Hexagonal Sc2TeSeH2 from first principles

Sc2TeSeH2 was built from LuTeH (P-6m2; itself a constructed crystal) by making a 1 + 1 superlattice of Te and Se (0001) planes (on the ordered crystal's own axes), then replacing Lu by Sc.

Method
We optimised the atoms and lattice with plane-wave r2SCAN in our DFT code, keeping the symmetry. We then ran the hybrid HSE06 (our DFT code) on the result. For comparison we relaxed it with PBEsol (our DFT code).

Computing times, on virtual CPUs of a shared AMD EPYC server
Method | k-points | One run
r2SCAN (our DFT code) | 12×12×5 | 43 s on 1 CPU
r2SCAN (VASP) | 12×12×5 | not given
PBEsol (our DFT code) | 12×12×5 | 22 s on 1 CPU
MS2 (GPAW) | 12×12×5 | not given
TASK (VASP) | 12×12×5 | not given
HISS (our DFT code) | 7×7×3 | 33 s on 2 CPUs
HSE06 (our DFT code) | 7×7×3 | 27 s on 2 CPUs
One run is the wall time to compute the 6-atom cell from scratch, at fixed geometry with those k-points, plus any analysis of its bands, orbitals and charges, which differs between methods.

Spin-orbit coupling is left out of the properties listed below, though the crystal holds Te.

Structure
{"space_group": "P-6m2 (No. 187)", "abc_angstrom": [3.696, 3.696, 7.742], "angles": [90, 90, 120], "sites": [["H", "2i", 0.6667, 0.3333, 0.2407], ["Se", "1c", 0.3333, 0.6667, 0], ["Te", "1d", 0.3333, 0.6667, 0.5], ["Sc", "2g", 0, 0, 0.2353]]}

Properties
Property | Method and value
Band gap (eV) | r2SCAN gives 0.99, HSE06 gives 1.36, PBEsol gives 0.60
Formation energy (eV/atom) | r2SCAN gives −1.236, PBEsol gives −1.180
Volume per atom (Å³) | r2SCAN gives 15.27, PBEsol gives 14.65
Bulk modulus (GPa) | PBEsol gives 92
Harmonic-mean electron mass (m_e) | r2SCAN gives 0.304, PBEsol gives 0.195
Harmonic-mean hole mass (m_e) | r2SCAN gives 0.15, PBEsol gives 0.09

In r2SCAN the gap is direct; the valence edge is mainly H s, Sc d and Se p; the conduction edge is mainly Sc d. The hybrid HISS in our DFT code disagrees on the band gap, giving 1.71 eV.

Stability
At 0 K, PBEsol finds no imaginary vibration at the zone centre.